Relaxed point defects in Ba11Sb4Te5 (Cc)

Each is one defect in a periodic cell, named by the atoms that it adds and removes. Nearby atoms may have rearranged, and its site needn't be the most stable one. Unless it was free, the lattice is the bulk crystal's, which may come from another functional.

Ba in place of one Sb atom (Ba45Sb15Te20, charge +5), relaxed in r2SCAN+rVV10:
80
Lattice="0 -14.6546 0 12.8064 -7.3273 0.0795 0.1124 0 17.9587" pbc="T T T"
Sb 3.796 -10.086 0.656
Sb 2.076 -5.488 0.74
Te 6.85 -6.6 0.768
Ba 4.829 -13.546 0.975
Ba 11.257 -12.021 0.992
Ba 0.031 -14.598 1.291
Sb 7.945 -11.898 1.963
Te 11.206 -15.485 2.337
Te 6.399 -16.332 2.414
Ba 1.005 -10.947 2.429
Ba 2.755 -2.608 2.486
Ba 9.17 -8.727 2.75
Ba 4.15 -7.362 2.745
Ba 7.168 -4.749 3.613
Sb 2.606 -13.667 3.705
Te 12.278 -10.087 3.785
Te 10.587 -20.179 3.915
Ba 5.166 -11.01 3.913
Ba 0.697 -6.181 3.996
Ba 8.662 -14.065 4.281
Sb 2.056 -9.148 5.214
Te 6.865 -8.151 5.201
Sb 3.949 -4.528 5.202
Ba 11.482 -17.133 5.415
Ba 4.65 -15.675 5.423
Ba 0.084 -0.031 5.732
Te 6.331 -13.027 6.704
Te 11.176 -13.858 6.833
Ba 2.727 -12.038 7.005
Ba 9.224 -6.502 7.037
Ba 0.948 -3.694 6.983
Ba 4.227 -7.363 7.233
Te 12.076 -19.186 8.241
Sb 2.592 -15.556 8.192
Ba 7.199 -10.101 8.281
Te 10.739 -9.156 8.348
Ba 4.868 -3.697 8.524
Ba 0.727 -8.402 8.562
Ba 8.538 -14.531 8.95
Sb 3.879 -10.073 9.606
Te 7.105 -6.34 9.687
Sb 2.127 -5.501 9.705
Ba 4.807 -13.576 10.006
Ba 11.385 -12.027 10.113
Ba 0.082 -14.634 10.311
Ba 9.522 -18.377 10.394
Te 6.542 -16.497 11.033
Sb 8.019 -11.935 11.028
Te 11.222 -15.531 11.301
Ba 1.169 -10.964 11.543
Ba 2.741 -2.589 11.565
Ba 4.294 -7.333 11.734
Ba 9.21 -8.702 11.845
Sb 2.712 -13.743 12.699
Te 12.303 -10.059 12.792
Te 10.741 -20.225 12.867
Ba 5.281 -10.984 12.989
Ba 0.735 -6.239 13.066
Ba 6.917 -4.687 13.088
Ba 8.658 -14.281 13.478
Sb 2.187 -9.126 14.165
Te 6.943 -8.029 14.234
Sb 3.748 -4.556 14.19
Ba 4.878 -15.747 14.501
Ba 11.374 -17.204 14.61
Ba 0.154 -14.683 14.837
Sb 8.032 -17.314 15.496
Te 6.381 -12.924 15.707
Te 11.28 -13.766 15.811
Ba 2.853 -12.026 15.973
Ba 1.002 -3.654 16.048
Ba 4.258 -7.324 16.268
Ba 9.267 -5.897 16.374
Sb 2.734 -15.577 17.207
Ba 7.297 -10.011 17.202
Te 12.377 -19.189 17.264
Te 10.756 -9.002 17.312
Ba 0.771 -8.38 17.508
Ba 5.278 -3.627 17.465
Ba 8.691 -14.991 17.89

Ba in place of one Sb atom (Ba45Sb15Te20, charge -1), loosely relaxed in r2SCAN+rVV10:
80
Lattice="0 -14.6546 0 12.8064 -7.3273 0.0795 0.1124 0 17.9587" pbc="T T T"
Sb 2.084 -5.562 0.733
Te 6.856 -6.649 0.823
Ba 4.95 -13.596 0.926
Sb 3.697 -10.261 0.894
Ba 11.302 -12.04 1.058
Ba 0.084 -14.649 1.339
Sb 8.059 -11.978 2.015
Te 6.294 -16.417 2.29
Te 11.126 -15.462 2.359
Ba 0.51 -10.828 2.443
Ba 2.765 -2.707 2.526
Ba 9.226 -8.678 2.832
Ba 4.132 -7.382 2.794
Ba 3.081 -12.57 3.786
Te 12.303 -10.123 3.813
Ba 7.193 -4.657 3.849
Te 10.584 -20.279 3.878
Ba 5.692 -10.557 4.003
Ba 0.653 -6.3 4.108
Ba 8.521 -14.333 4.444
Sb 2.144 -9.246 5.194
Sb 3.78 -4.664 5.204
Te 7.088 -7.875 5.442
Ba 11.382 -17.352 5.603
Ba 4.884 -15.981 5.561
Ba 0.091 -14.622 5.749
Sb 7.994 -17.357 6.564
Te 6.097 -12.88 6.577
Te 11.205 -13.801 6.876
Ba 0.995 -3.646 7.011
Ba 2.754 -11.962 7.263
Ba 4.217 -7.377 7.289
Ba 9.24 -5.924 7.424
Sb 2.682 -15.587 8.22
Ba 7.232 -10.073 8.329
Te 12.271 -19.168 8.445
Te 10.723 -9.056 8.391
Ba 5.269 -3.763 8.507
Ba 0.702 -8.398 8.591
Ba 8.67 -15.07 8.965
Sb 2.141 -5.512 9.724
Sb 3.837 -10.055 9.762
Te 6.955 -6.654 9.832
Ba 4.886 -13.589 9.979
Ba 11.322 -12.063 10.043
Ba 0.113 -14.634 10.322
Sb 8.011 -12.018 11.013
Te 6.358 -16.435 11.241
Te 11.269 -15.551 11.369
Ba 2.826 -2.632 11.513
Ba 1.056 -10.989 11.591
Ba 4.255 -7.318 11.827
Ba 9.219 -8.751 11.861
Sb 2.73 -13.738 12.732
Te 12.354 -10.126 12.794
Ba 7.258 -4.652 12.848
Te 10.743 -20.318 12.872
Ba 5.263 -11.016 12.997
Ba 0.741 -6.257 13.073
Ba 8.648 -14.348 13.421
Sb 3.868 -4.6 14.201
Sb 2.182 -9.174 14.272
Te 6.958 -8.084 14.293
Ba 11.319 -17.288 14.535
Ba 4.893 -15.782 14.521
Ba 0.144 -0.064 14.811
Sb 8.042 -17.354 15.525
Te 6.408 -12.912 15.716
Te 11.267 -13.783 15.822
Ba 1.069 -3.694 16.048
Ba 2.819 -12.083 16.112
Ba 4.277 -7.367 16.322
Ba 9.233 -5.989 16.339
Te 12.31 -19.244 17.232
Sb 2.746 -15.628 17.227
Te 10.762 -9.036 17.331
Ba 7.265 -10.034 17.361
Ba 0.719 -8.415 17.52
Ba 5.328 -3.686 17.471
Ba 8.697 -14.997 17.906

Ba in place of one Sb atom (Ba45Sb15Te20, charge -3), loosely relaxed in r2SCAN+rVV10:
80
Lattice="0 -14.6546 0 12.8064 -7.3273 0.0795 0.1124 0 17.9587" pbc="T T T"
Sb 3.772 -10.097 0.734
Te 6.895 -6.642 0.784
Sb 2.112 -5.503 0.774
Ba 11.301 -12.031 1.014
Ba 4.832 -13.581 1.073
Ba 0.058 -14.63 1.352
Sb 7.958 -11.901 1.96
Te 11.259 -15.428 2.352
Te 6.353 -16.378 2.467
Ba 2.762 -2.656 2.55
Ba 0.889 -10.875 2.572
Ba 9.176 -8.691 2.792
Ba 4.189 -7.318 2.837
Sb 2.495 -13.602 3.705
Ba 7.198 -4.809 3.743
Te 10.671 -20.286 3.842
Te 12.261 -10.133 3.829
Ba 5.197 -11.032 3.997
Ba 0.718 -6.222 4.123
Ba 8.901 -13.857 4.477
Sb 3.916 -4.5 5.249
Sb 2.145 -9.101 5.274
Te 6.929 -8.199 5.262
Ba 4.433 -15.61 5.427
Ba 11.176 -17.221 5.578
Ba 12.81 -7.349 5.926
Ba 7.376 -16.884 5.976
Te 6.401 -13.078 6.725
Te 11.332 -13.709 6.962
Ba 2.716 -12.012 7.019
Ba 1.03 -3.69 7.061
Ba 4.321 -7.276 7.308
Ba 9.193 -6.065 7.302
Te 12.272 -19.195 8.331
Sb 2.55 -15.554 8.286
Ba 7.203 -10.109 8.345
Te 10.704 -9.105 8.395
Ba 0.739 -8.426 8.573
Ba 5.228 -3.668 8.617
Ba 8.703 -14.972 9.066
Sb 3.858 -10.12 9.674
Te 7.001 -6.673 9.826
Sb 2.16 -5.521 9.774
Ba 4.893 -13.648 9.93
Ba 11.383 -12.064 10.103
Ba 12.846 -21.932 10.424
Sb 8.046 -11.996 11.056
Te 6.4 -16.402 11.332
Te 11.316 -15.543 11.408
Ba 1.072 -10.981 11.546
Ba 2.814 -2.604 11.539
Ba 9.235 -8.73 11.837
Ba 4.284 -7.348 11.792
Sb 2.738 -13.735 12.741
Te 12.363 -10.103 12.844
Te 10.743 -20.281 12.905
Ba 7.26 -4.643 12.873
Ba 5.29 -11.028 12.965
Ba 0.79 -6.234 13.103
Ba 8.665 -14.36 13.449
Sb 2.211 -9.161 14.226
Sb 3.891 -4.576 14.213
Te 6.977 -8.052 14.272
Ba 11.382 -17.258 14.566
Ba 4.909 -15.782 14.556
Ba 0.171 -14.686 14.828
Sb 8.09 -17.351 15.576
Te 6.402 -12.932 15.739
Te 11.28 -13.787 15.849
Ba 2.878 -12.035 16.027
Ba 1.119 -3.691 16.048
Ba 4.303 -7.32 16.309
Ba 9.286 -5.945 16.329
Te 12.397 -19.218 17.288
Sb 2.762 -15.595 17.262
Ba 7.254 -10.01 17.266
Te 10.78 -9.03 17.317
Ba 0.809 -8.394 17.541
Ba 5.394 -3.619 17.553
Ba 8.674 -14.988 17.993

Ba in place of one Sb atom (Ba45Sb15Te20, charge +2, atomic moments summing to 0.3 μB), relaxed in r2SCAN+rVV10:
80
Lattice="0 -14.6546 0 12.8064 -7.3273 0.0795 0.1124 0 17.9587" pbc="T T T"
Sb 3.731 -10.067 0.683
Sb 2.064 -5.488 0.731
Te 6.875 -6.553 0.842
Ba 4.804 -13.533 0.989
Ba 11.24 -12.029 1.03
Ba 0.04 -14.591 1.308
Sb 7.931 -11.909 1.996
Te 6.336 -16.345 2.301
Te 11.173 -15.52 2.38
Ba 2.752 -2.599 2.495
Ba 0.909 -10.932 2.563
Ba 9.159 -8.703 2.801
Ba 4.159 -7.322 2.782
Sb 2.617 -13.694 3.699
Te 12.282 -10.074 3.769
Ba 7.198 -4.588 3.829
Te 10.654 -20.211 3.901
Ba 5.156 -10.975 3.927
Ba 0.66 -6.212 4.026
Ba 8.624 -14.133 4.33
Te 6.852 -8.099 5.226
Sb 3.869 -4.535 5.176
Sb 2.009 -9.133 5.256
Ba 4.766 -15.7 5.433
Ba 11.152 -17.185 5.688
Ba 0.107 -0.044 5.77
Te 6.295 -12.914 6.671
Te 11.205 -13.647 6.781
Ba 2.762 -12.029 6.993
Ba 1.009 -3.686 7
Ba 9.193 -6.345 7.063
Ba 4.177 -7.353 7.263
Sb 2.696 -15.603 8.202
Te 12.261 -19.31 8.277
Ba 7.206 -10.061 8.304
Te 10.749 -9.104 8.345
Ba 5.181 -3.698 8.39
Ba 0.582 -8.413 8.483
Ba 8.559 -14.747 8.699
Sb 3.865 -10.078 9.624
Sb 2.147 -5.534 9.676
Te 7.084 -6.45 9.766
Ba 4.885 -13.577 9.981
Ba 11.333 -12.042 10.049
Ba 9.505 -18.288 10.125
Ba 0.134 -14.663 10.294
Sb 8.017 -11.985 10.989
Te 6.522 -16.5 11.11
Te 11.214 -15.538 11.328
Ba 1.156 -10.968 11.516
Ba 2.822 -2.635 11.473
Ba 4.279 -7.339 11.718
Ba 9.22 -8.729 11.835
Sb 2.728 -13.748 12.678
Te 10.729 -20.206 12.781
Te 12.353 -10.075 12.757
Ba 5.298 -10.996 12.965
Ba 0.737 -6.226 13.039
Ba 6.992 -4.714 13.054
Ba 8.647 -14.294 13.42
Sb 2.175 -9.124 14.175
Sb 3.776 -4.564 14.186
Te 6.957 -8.057 14.27
Ba 4.88 -15.752 14.495
Ba 11.357 -17.22 14.563
Ba 0.136 -14.671 14.783
Sb 8.029 -17.325 15.519
Te 6.384 -12.912 15.711
Te 11.276 -13.765 15.813
Ba 2.844 -12.016 15.975
Ba 1.012 -3.658 16.036
Ba 4.253 -7.323 16.285
Ba 9.259 -5.907 16.388
Sb 2.721 -15.572 17.192
Te 12.371 -19.191 17.256
Ba 7.249 -10.002 17.276
Te 10.758 -9.007 17.319
Ba 0.739 -8.397 17.546
Ba 5.29 -3.642 17.489
Ba 8.677 -14.965 17.893

Ba in place of one Sb atom (Ba45Sb15Te20, charge +4, atomic moments summing to 0.2 μB), relaxed in r2SCAN+rVV10:
80
Lattice="0 -14.6546 0 12.8064 -7.3273 0.0795 0.1124 0 17.9587" pbc="T T T"
Sb 3.777 -10.08 0.662
Sb 2.07 -5.49 0.73
Te 6.858 -6.569 0.811
Ba 4.818 -13.54 0.978
Ba 11.251 -12.025 1.004
Ba 0.036 -14.599 1.291
Sb 7.944 -11.913 1.983
Te 11.194 -15.502 2.349
Te 6.371 -16.34 2.363
Ba 0.988 -10.953 2.465
Ba 2.754 -2.608 2.484
Ba 9.168 -8.725 2.77
Ba 4.146 -7.345 2.758
Sb 2.623 -13.68 3.712
Ba 7.187 -4.68 3.712
Te 12.283 -10.084 3.777
Te 10.628 -20.208 3.887
Ba 5.162 -10.993 3.913
Ba 0.685 -6.195 4.009
Ba 8.648 -14.107 4.309
Sb 2.03 -9.151 5.224
Te 6.871 -8.125 5.217
Sb 3.905 -4.541 5.182
Ba 4.702 -15.696 5.434
Ba 11.36 -17.165 5.475
Ba 0.093 -0.038 5.742
Te 6.31 -12.975 6.691
Te 11.196 -13.806 6.83
Ba 2.741 -12.033 7.001
Ba 9.202 -6.384 7.046
Ba 0.979 -3.69 6.989
Ba 4.208 -7.36 7.232
Sb 2.635 -15.573 8.2
Te 12.159 -19.213 8.263
Ba 7.2 -10.077 8.296
Te 10.733 -9.112 8.338
Ba 0.729 -8.393 8.549
Ba 5.003 -3.696 8.473
Ba 8.517 -14.604 8.861
Sb 3.877 -10.08 9.62
Te 7.097 -6.402 9.737
Sb 2.153 -5.496 9.696
Ba 4.823 -13.565 10.005
Ba 11.368 -12.025 10.076
Ba 9.495 -18.363 10.292
Ba 0.101 -14.645 10.305
Sb 8.02 -11.959 11.006
Te 6.525 -16.489 11.088
Te 11.21 -15.542 11.28
Ba 1.161 -10.966 11.539
Ba 2.772 -2.598 11.538
Ba 4.274 -7.342 11.739
Ba 9.212 -8.709 11.845
Sb 2.716 -13.742 12.697
Te 10.726 -20.213 12.828
Te 12.322 -10.062 12.773
Ba 5.28 -10.991 12.975
Ba 0.733 -6.24 13.041
Ba 6.932 -4.695 13.095
Ba 8.645 -14.29 13.456
Sb 2.183 -9.123 14.17
Sb 3.751 -4.558 14.194
Te 6.951 -8.041 14.259
Ba 4.877 -15.752 14.498
Ba 11.365 -17.212 14.592
Ba 0.145 -14.676 14.817
Sb 8.03 -17.318 15.511
Te 6.379 -12.918 15.705
Te 11.279 -13.77 15.8
Ba 2.85 -12.025 15.97
Ba 1.002 -3.652 16.043
Ba 4.256 -7.32 16.278
Ba 9.259 -5.9 16.388
Sb 2.728 -15.571 17.194
Ba 7.282 -10.011 17.239
Te 12.376 -19.191 17.255
Te 10.753 -9.005 17.313
Ba 0.761 -8.388 17.517
Ba 5.279 -3.637 17.476
Ba 8.69 -14.982 17.891

Ba in place of one Sb atom (Ba45Sb15Te20, charge -2, atomic moments summing to 0.3 μB), relaxed in r2SCAN+rVV10:
80
Lattice="0 -14.6546 0 12.8064 -7.3273 0.0795 0.1124 0 17.9587" pbc="T T T"
Sb 3.782 -10.092 0.721
Te 6.903 -6.668 0.744
Sb 2.138 -5.499 0.768
Ba 11.3 -12.036 1.046
Ba 4.83 -13.57 1.069
Ba 0.044 -14.599 1.345
Sb 7.97 -11.916 1.975
Te 11.283 -15.426 2.376
Te 6.37 -16.357 2.499
Ba 2.798 -2.635 2.538
Ba 0.902 -10.851 2.574
Ba 9.196 -8.712 2.811
Ba 4.233 -7.338 2.819
Sb 2.482 -13.579 3.691
Ba 7.22 -4.851 3.686
Te 10.692 -20.282 3.833
Te 12.304 -10.112 3.809
Ba 5.205 -11.005 3.989
Ba 0.757 -6.203 4.134
Ba 8.821 -13.973 4.45
Sb 2.166 -9.091 5.273
Te 6.939 -8.191 5.254
Sb 3.932 -4.476 5.257
Ba 4.381 -15.571 5.434
Ba 11.155 -17.223 5.573
Ba 12.798 -7.356 5.933
Ba 7.201 -17.066 6.041
Te 6.37 -13.076 6.728
Te 11.322 -13.702 6.926
Ba 2.731 -11.994 7.039
Ba 1.035 -3.666 7.094
Ba 4.351 -7.247 7.312
Ba 9.161 -6.015 7.298
Te 12.277 -19.183 8.32
Sb 2.559 -15.546 8.302
Ba 7.215 -10.11 8.339
Te 10.712 -9.093 8.389
Ba 0.744 -8.415 8.555
Ba 5.231 -3.677 8.699
Ba 8.708 -15.022 9.056
Sb 3.854 -10.101 9.679
Te 7.01 -6.681 9.846
Sb 2.166 -5.514 9.772
Ba 4.906 -13.644 9.952
Ba 11.337 -12.079 10.092
Ba 12.843 -21.92 10.418
Sb 8.022 -12.002 11.054
Te 6.397 -16.377 11.373
Te 11.317 -15.55 11.408
Ba 1.069 -10.976 11.54
Ba 2.821 -2.598 11.545
Ba 9.227 -8.743 11.832
Ba 4.289 -7.343 11.791
Sb 2.726 -13.733 12.735
Te 12.362 -10.1 12.83
Te 10.747 -20.275 12.906
Ba 7.256 -4.637 12.858
Ba 5.286 -11.026 12.962
Ba 0.779 -6.23 13.081
Ba 8.666 -14.341 13.452
Sb 2.193 -9.153 14.228
Sb 3.886 -4.576 14.215
Te 6.987 -8.062 14.274
Ba 11.377 -17.253 14.562
Ba 4.904 -15.779 14.557
Ba 0.169 -14.691 14.819
Sb 8.084 -17.349 15.579
Te 6.394 -12.935 15.744
Te 11.292 -13.78 15.85
Ba 2.866 -12.036 16.02
Ba 1.113 -3.688 16.053
Ba 4.315 -7.33 16.288
Ba 9.292 -5.949 16.31
Te 12.391 -19.199 17.286
Sb 2.754 -15.591 17.263
Ba 7.28 -10.03 17.265
Te 10.798 -9.037 17.318
Ba 0.81 -8.389 17.539
Ba 5.388 -3.644 17.539
Ba 8.707 -15.006 17.997

Te in place of one Sb atom (Ba110Sb39Te51, charge +1), relaxed in r2SCAN+rVV10:
200
Lattice="-12.8626 7.3273 -9.0588 12.6941 7.3273 -17.8793 -0.1124 -14.6546 -17.9587" pbc="T T T"
Ba -0.227 0.046 -43.552
Ba 4.563 -1.114 -39.363
Ba -0.201 -0.041 -39.061
Ba 0.749 -3.679 -37.833
Te -0.763 2.771 -36.66
Te -2.361 -1.718 -36.592
Sb 2.4 -0.937 -36.649
Ba 4.992 -3.678 -36.391
Ba 0.422 6.232 -36.311
Sb 1.856 -5.511 -35.155
Te 6.669 -6.612 -35.09
Ba -1.75 -4.709 -34.906
Ba 4.589 1.105 -34.868
Ba -0.174 0.045 -34.57
Sb -5.061 -4.656 -33.931
Te 6.093 -1.738 -33.642
Ba 2.544 -2.613 -33.376
Ba 0.774 3.681 -33.338
Ba -3.851 -1.384 -33.106
Te -0.736 -2.768 -32.17
Sb 2.427 0.929 -32.156
Ba 6.979 -4.623 -32.053
Te -2.336 1.709 -32.094
Te 10.473 -5.615 -32.019
Ba -7.789 -3.648 -31.983
Ba 5.015 3.672 -31.897
Ba 0.45 -6.233 -31.822
Ba 0.449 8.419 -31.824
Ba 8.384 0.332 -31.453
Sb 3.58 -4.576 -30.713
Te -6.105 -0.72 -30.673
Sb 1.888 5.514 -30.664
Te 6.698 -8.05 -30.596
Ba 4.62 -1.112 -30.378
Ba -1.74 4.723 -30.423
Ba 11.065 -2.606 -30.341
Ba -0.145 -0.046 -30.077
Sb 7.771 -2.688 -29.347
Te -6.689 -5.589 -29.238
Te 6.121 1.735 -29.151
Te -1.8 -6.448 -29.117
Te -1.801 8.21 -29.119
Ba -10.234 -4.711 -28.969
Ba 2.571 2.615 -28.889
Ba 0.806 10.973 -28.853
Ba 0.804 -3.683 -28.848
Ba 4.003 -7.329 -28.598
Ba -3.822 1.382 -28.619
Ba 4.005 7.326 -28.599
Ba 8.984 -5.942 -28.537
Sb 2.454 -0.932 -27.664
Te -0.708 2.771 -27.677
Ba 7.011 -10.038 -27.573
Ba -5.8 -2.708 -27.642
Te -2.309 -1.71 -27.601
Ba 7.01 4.622 -27.566
Ba 5.047 -3.68 -27.411
Ba 0.479 -8.421 -27.333
Ba 0.477 6.235 -27.337
Ba -4.393 6.995 -27.056
Ba -4.397 -7.668 -27.042
Ba 8.412 -0.338 -26.967
Sb -9.194 -2.754 -26.301
Sb 3.617 -10.082 -26.226
Sb 1.917 -5.514 -26.171
Te -6.073 0.723 -26.17
Sb 3.617 4.576 -26.225
Sb 1.912 9.143 -26.173
Te 6.729 -6.618 -26.107
Ba -8.16 -6.219 -25.974
Ba -1.709 -4.728 -25.934
Ba 4.652 1.109 -25.893
Ba -1.707 9.941 -25.944
Ba 11.089 2.603 -25.849
Ba -0.116 0.044 -25.59
Sb -5.007 -4.644 -24.938
Sb 7.798 2.687 -24.858
Te -6.663 -9.064 -24.744
Te 6.15 -1.736 -24.662
Te -1.772 -8.213 -24.63
Te -1.78 6.442 -24.62
Te 11.036 -0.883 -24.548
Ba 0.83 -10.969 -24.36
Ba -11.979 -3.646 -24.442
Ba 2.603 -2.619 -24.396
Ba 0.852 3.684 -24.384
Ba 2.6 12.042 -24.399
Ba -8.784 -0.014 -24.193
Ba 4.032 -7.323 -24.107
Ba -3.788 -1.401 -24.134
Ba 4.032 7.332 -24.111
Ba 9.006 5.944 -24.045
Sb -10.321 -6.393 -23.258
Te -0.675 -2.766 -23.192
Sb 2.483 0.937 -23.177
Ba -5.775 2.664 -23.192
Te -0.681 11.882 -23.193
Ba 7.035 -4.623 -23.074
Te -2.303 1.73 -23.08
Ba -7.734 -3.661 -23
Ba 5.079 3.68 -22.923
Ba 0.511 8.436 -22.85
Ba 0.507 -6.235 -22.846
Ba -4.368 -6.995 -22.554
Ba -4.354 7.721 -22.596
Ba 8.439 0.336 -22.48
Sb -10.861 -1.815 -21.767
Sb -9.123 2.763 -21.798
Sb 1.947 -9.143 -21.688
Sb 3.639 -4.573 -21.722
Te -6.038 -0.715 -21.696
Sb 1.925 5.51 -21.682
Sb 3.635 10.075 -21.733
Te 6.752 6.616 -21.616
Ba -1.606 4.744 -21.455
Ba -1.685 -9.931 -21.445
Ba 4.677 -1.11 -21.405
Ba -0.072 -0.049 -21.106
Sb -4.979 -10.014 -20.45
Sb 7.825 -2.688 -20.364
Te -4.971 4.625 -20.435
Te -6.632 -5.6 -20.248
Te 6.172 1.737 -20.17
Te -1.743 -6.444 -20.136
Te -1.771 8.17 -20.139
Ba -10.181 -4.715 -19.986
Ba 0.86 -3.692 -19.866
Ba 2.621 2.616 -19.906
Ba -8.745 -0.024 -19.702
Ba 4.06 -7.334 -19.621
Ba -3.745 1.288 -19.647
Ba 4.055 7.325 -19.62
Ba 9.041 8.717 -19.559
Te -0.647 -11.881 -18.705
Ba -5.753 -2.722 -18.656
Sb 2.514 -0.931 -18.682
Te -0.683 2.773 -18.713
Te -2.25 -1.72 -18.628
Ba 7.063 4.634 -18.594
Te 10.559 5.619 -18.555
Ba -7.799 3.629 -18.488
Ba 0.535 -8.425 -18.358
Ba 5.102 -3.672 -18.431
Ba 0.541 6.236 -18.335
Ba -4.338 -7.669 -18.065
Ba -4.345 7.045 -18.019
Sb -9.137 -2.754 -17.319
Sb -10.822 1.822 -17.282
Sb 1.976 -5.516 -17.187
Te -6.023 0.738 -17.228
Sb 3.661 4.567 -17.237
Ba -1.655 -4.737 -16.95
Ba -8.119 8.437 -16.989
Ba 4.71 1.107 -16.911
Ba -0.063 0.047 -16.608
Sb -4.949 -4.643 -15.955
Sb 7.853 2.699 -15.887
Te -6.601 5.575 -15.801
Te -1.728 6.444 -15.654
Te -1.71 -8.21 -15.644
Te 6.232 -1.732 -15.641
Ba -10.17 4.718 -15.478
Ba 2.661 -2.625 -15.421
Ba 0.879 3.683 -15.376
Ba -8.714 0.002 -15.207
Ba -3.737 -1.394 -15.142
Ba 9.069 5.956 -15.073
Ba 4.088 7.335 -15.13
Te -0.61 -2.769 -14.218
Sb 2.539 0.933 -14.197
Ba -5.715 2.704 -14.178
Te -2.221 1.712 -14.146
Ba 0.564 -6.239 -13.864
Ba 5.122 3.683 -13.939
Ba -4.308 7.67 -13.562
Sb -9.109 2.753 -12.838
Te -5.994 -0.713 -12.722
Sb 2.002 5.511 -12.71
Ba -1.629 4.724 -12.463
Ba -8.072 6.217 -12.507
Ba 4.682 -1.086 -12.433
Ba -0.044 -0.04 -12.117
Sb -4.925 4.647 -11.481
Te -1.684 -6.443 -11.158
Te 6.253 1.693 -11.193
Ba 0.902 -3.687 -10.899
Ba 2.677 2.624 -10.924
Ba -3.716 1.388 -10.656
Sb -10.234 6.395 -9.793
Te -2.19 -1.713 -9.655
Sb 2.566 -0.94 -9.71
Te -0.595 2.77 -9.725
Ba -7.65 3.651 -9.533
Te -5.968 0.715 -8.227
Ba -0.013 0.047 -7.628
Te -0.575 -2.769 -5.232
Sb 2.597 0.931 -5.221
Te -2.167 1.71 -5.16
Ba -5.659 2.705 -5.196
Ba 0.022 -0.041 -3.139
